Relaxed surfaces of CuZn2GaTe4 (I-42m)

Miller indices refer to the conventional cell with roughly a = 6.1 Å, c = 12.2 Å. A slab's termination, or an adsorbate's site, needn't be the most stable one. Unless it was free, the lattice is the bulk crystal's, which may come from another functional.

A (001) slab (2 Cu, 2 Ga, 8 Te and 4 Zn atoms), relaxed in RPBE:
16
Lattice="6.2172 0 0 0 6.2172 0 0 0 26.6864" pbc="T T F"
Zn 0 3.109 8.504
Te 4.489 1.331 8.633
Te 1.728 4.886 8.633
Cu 3.109 3.109 10.111
Ga 0 0 10.282
Te 1.59 1.628 11.758
Te 4.628 4.589 11.758
Zn 3.109 0 13.308
Zn 0 3.109 13.379
Te 4.698 1.48 14.929
Te 1.519 4.737 14.929
Ga 3.109 3.109 16.404
Cu 0 0 16.575
Te 1.38 1.777 18.053
Te 4.837 4.44 18.053
Zn 3.109 0 18.182

A (001) slab with CO added as an adsorbate (1 C, 2 Cu, 2 Ga, 1 O, 8 Te and 4 Zn atoms), relaxed in RPBE with the first 11 atoms held:
18
Lattice="6.2172 0 0 0 6.2172 0 0 0 26.6864" pbc="T T F"
Zn 0 3.109 7.254
Te 4.489 1.331 7.383
Te 1.728 4.886 7.383
Cu 3.109 3.109 8.861
Ga 0 0 9.032
Te 1.59 1.628 10.508
Te 4.628 4.589 10.508
Zn 3.109 0 12.058
Zn 0 3.109 12.129
Te 4.698 1.48 13.679
Te 1.519 4.737 13.679
Ga 3.108 3.108 15.15
Cu 6.216 6.217 15.324
Te 1.381 1.776 16.799
Te 4.832 4.441 16.8
Zn 3.104 6.214 16.961
O 1.354 4.745 20.709
C 0.773 3.933 21.259
